Relaxed surfaces of Cd2BeMgS4 (Pmn21)

Miller indices refer to the conventional cell with roughly a = 7.8 Å, b = 6.9 Å, c = 6.5 Å. A slab's termination, or an adsorbate's site, needn't be the most stable one. Unless it was free, the lattice is the bulk crystal's, which may come from another functional.

A (110) slab (4 Be, 8 Cd, 4 Mg and 16 S atoms), relaxed in r2SCAN:
32
Lattice="6.432 0 0 0 10.3928 0 0 0 23.8594" pbc="T T F"
S 1.17 2.303 7.092
S 3.835 0.081 7.603
Be 3.015 1.918 7.75
Cd 6.217 0.499 7.978
S 0.647 6.018 8.218
S 4.08 3.468 8.654
Mg 0.132 3.726 8.757
Cd 2.972 5.701 8.83
Mg 3.279 9.662 9.826
S 0.834 9.845 10.029
Cd 0.068 7.417 10.192
S 3.953 7.347 10.429
S 0.732 2.769 11.041
Cd 3.289 2.94 11.081
S 4.376 0.713 11.478
Be 0.071 0.757 11.507
S 1.16 6.725 12.381
Be 3.287 6.681 12.352
Cd 0.073 4.498 12.778
S 3.948 4.669 12.819
S 0.737 0.091 13.43
Cd 3.284 0.021 13.667
S 4.05 7.985 13.83
Mg 0.063 8.169 14.034
Cd 6.188 1.737 15.029
Mg 3.348 3.712 15.102
S 0.864 3.97 15.205
S 3.863 1.42 15.641
Cd 3.001 6.939 15.881
Be 6.231 5.52 16.109
S 0.619 7.357 16.257
S 4.386 5.135 16.768

A (110) slab (4 Be, 8 Cd, 4 Mg and 16 S atoms), relaxed in r2SCAN:
32
Lattice="6.432 0 0 0 10.3928 0 0 0 23.6839" pbc="T T F"
S 0.782 9.977 7.175
S 3.874 7.174 7.673
Mg 3.001 9.384 7.728
Cd 6.198 7.876 7.907
S 0.635 2.756 8.336
S 4.351 0.718 8.769
Be 0.115 0.786 8.764
Cd 3.018 2.817 8.764
S 1.138 6.671 9.647
Be 3.281 6.659 9.611
Cd 0.065 4.41 10.11
S 3.953 4.673 10.136
S 0.756 0.017 10.746
Cd 3.325 10.378 11.03
S 4.069 7.956 11.158
Mg 0.097 8.075 11.335
Mg 3.313 3.847 12.349
S 0.853 3.965 12.526
Cd 0.109 1.544 12.654
S 3.972 1.511 12.938
S 0.737 7.248 13.548
Cd 3.281 7.511 13.574
S 4.354 5.25 14.037
Be 0.065 5.262 14.073
Be 3.331 0.742 14.92
S 1.134 0.81 14.915
Cd 6.234 9.105 14.92
S 3.851 9.165 15.348
Cd 2.982 4.045 15.777
Mg 6.217 2.537 15.956
S 0.658 4.747 16.011
S 3.998 1.944 16.509

A (100) slab (4 Be, 8 Cd, 4 Mg and 16 S atoms), relaxed in r2SCAN with the first 16 atoms held:
32
Lattice="6.432 0 0 0 6.8259 0 0 0 28.2632" pbc="T T F"
S 3.884 4.674 11.108
Cd 3.205 2.228 11.256
Cd 6.421 4.598 11.298
S 0.668 2.152 11.446
S 4.319 1.131 13.236
Be 0.008 1.166 13.236
Mg 3.241 5.776 13.236
S 0.798 6.017 13.236
S 0.668 2.152 15.027
Cd 3.205 2.228 15.217
Cd 6.421 4.598 15.174
S 3.884 4.674 15.364
S 4.014 0.809 17.155
Mg 0.025 1.05 17.155
S 1.103 5.695 17.155
Be 3.224 5.66 17.155
S 0.605 2.037 7.169
S 3.824 4.781 7.467
Cd 2.938 2.505 7.737
Cd 6.195 4.263 7.72
S 3.993 0.824 9.281
Mg 0.011 1.037 9.299
Be 3.228 5.645 9.273
S 1.089 5.684 9.287
S 3.92 4.681 18.916
Cd 3.302 2.237 19.182
Cd 0.041 4.62 19.235
S 0.713 2.141 19.256
Be 6.255 0.837 20.606
Mg 3.066 6.128 20.675
S 4.372 1.209 21.206
S 0.753 5.983 21.224

A (210) slab (8 Be, 16 Cd, 8 Mg and 32 S atoms), relaxed in r2SCAN:
64
Lattice="6.432 0 0 0 15.7413 0 0 0 26.1231" pbc="T T F"
S 1.148 10.8 7.219
S 0.573 14.67 7.157
S 0.723 3.239 7.339
S 0.579 6.638 7.398
Cd 2.941 6.864 7.829
Cd 2.887 14.629 7.829
Mg 2.962 2.986 7.981
Be 2.965 10.759 7.967
Cd 0.07 1.059 8.374
Be 0.084 4.895 8.448
Cd 0.1 8.878 8.417
S 4.035 12.47 8.357
Mg 0.089 12.634 8.384
S 4.317 4.899 8.481
S 3.94 9.043 8.559
S 3.95 0.936 8.795
S 0.725 4.846 10.547
S 1.137 0.977 10.747
Be 3.25 0.933 10.831
Cd 3.27 4.872 10.836
S 0.715 12.569 10.832
Cd 3.255 12.739 10.816
S 0.845 9.131 10.902
Mg 3.289 8.928 10.957
S 4.049 2.66 11.793
Cd 0.082 6.919 11.849
Mg 0.072 2.851 11.852
Be 0.083 10.836 11.909
Cd 0.046 14.772 11.912
S 3.929 14.937 11.877
S 4.387 10.827 11.98
S 3.975 6.895 12.169
S 0.759 10.797 13.954
S 1.171 6.865 14.143
S 0.713 2.755 14.246
Cd 3.262 2.921 14.211
Be 3.299 6.856 14.214
Cd 3.298 10.773 14.274
Mg 3.288 14.841 14.271
S 0.833 15.032 14.331
S 4.061 8.561 15.221
Mg 0.073 8.765 15.167
Be 0.034 1.018 15.292
Cd 0.039 4.954 15.307
S 3.931 5.124 15.291
Cd 0.054 12.821 15.287
S 4.353 0.974 15.376
S 3.941 12.846 15.576
S 0.734 1.015 17.328
S 0.724 8.649 17.564
S 1.101 12.793 17.642
Cd 3.286 0.892 17.749
Mg 3.305 5.058 17.739
Cd 3.316 8.814 17.707
Be 3.3 12.797 17.675
S 0.819 5.222 17.766
Mg 6.178 14.706 18.142
Be 6.181 6.934 18.156
Cd 6.103 3.063 18.295
Cd 6.157 10.828 18.295
S 3.795 11.055 18.725
S 3.939 14.453 18.784
S 4.364 6.892 18.904
S 3.789 3.022 18.966

A (230) slab (12 Be, 24 Cd, 12 Mg and 48 S atoms), relaxed in r2SCAN:
96
Lattice="6.432 0 0 0 27.1869 0 0 0 24.7867" pbc="T T F"
S 3.977 0.33 7.054
S 0.651 2.849 7.205
S 4.392 14.118 7.347
S 3.832 7.439 7.437
S 1.174 9.726 7.375
S 0.656 16.214 7.4
S 3.873 20.644 7.565
S 0.788 23.518 7.578
Mg 6.222 0.686 7.706
Cd 3.004 2.46 7.78
Cd 3.067 16.117 7.83
Cd 6.211 7.785 7.904
Be 3.027 9.22 7.947
Cd 6.184 21.322 7.945
Be 6.257 14.482 7.984
Mg 3.007 22.812 8.027
S 4.067 10.547 9.158
Mg 0.111 10.757 9.282
Cd 3.29 12.971 9.276
S 0.72 13.148 9.287
Cd 3.258 26.559 9.258
Cd 0.054 3.963 9.365
Cd 0.034 17.566 9.423
Be 3.28 19.777 9.379
Be 0.076 24.333 9.365
S 4.351 24.279 9.405
S 0.704 26.385 9.419
Mg 3.27 6.237 9.472
S 1.134 19.845 9.452
S 3.941 3.859 9.637
S 3.923 17.731 9.551
S 0.822 6.364 9.724
S 4.075 20.795 11.121
S 0.749 23.264 11.159
S 0.715 9.417 11.333
S 3.935 0.74 11.351
S 1.151 2.824 11.366
Be 3.275 2.794 11.381
S 4.358 7.346 11.377
Be 0.054 7.354 11.447
Cd 3.261 9.625 11.411
Mg 0.093 20.863 11.409
Cd 0.046 0.563 11.481
Cd 0.023 14.227 11.514
Cd 3.299 23.2 11.461
S 3.917 14.029 11.564
Mg 3.28 16.433 11.564
S 0.832 16.619 11.681
S 4.048 3.751 13.106
Mg 0.064 3.938 13.223
S 0.701 6.342 13.223
Cd 3.239 6.144 13.273
Be 3.27 13.017 13.34
Cd 3.262 19.807 13.305
Cd 0.083 24.358 13.326
Cd 0.045 10.746 13.376
S 1.142 13.025 13.41
S 4.367 17.546 13.42
Be 0.059 17.576 13.406
S 0.719 19.631 13.436
Mg 3.309 26.694 13.377
S 3.931 10.953 13.454
S 3.965 24.294 13.627
S 0.859 26.762 13.665
S 4.038 14.007 15.062
S 0.725 16.511 15.149
S 0.707 2.639 15.236
S 4.35 0.526 15.335
Mg 0.054 14.134 15.315
Be 0.064 0.594 15.408
Cd 3.25 2.804 15.364
Cd 3.27 16.408 15.422
S 3.92 21.172 15.368
Be 3.292 23.224 15.422
S 1.135 23.279 15.381
S 3.937 7.222 15.5
Cd 0.074 7.4 15.51
Mg 3.327 9.613 15.505
Cd 0.042 20.998 15.529
S 0.851 9.823 15.628
Be 3.041 5.888 16.802
Be 6.243 11.151 16.84
Mg 6.223 24.745 16.76
Cd 2.968 26.235 16.842
Cd 2.995 12.586 16.883
Cd 6.283 4.253 16.957
Cd 6.22 17.911 17.007
Mg 3.006 19.684 17.08
S 4.004 24.039 17.209
S 0.657 26.914 17.221
S 0.616 12.931 17.35
S 3.872 4.157 17.387
S 1.176 6.253 17.44
S 4.39 10.644 17.411
S 3.867 17.521 17.582
S 0.761 20.04 17.733
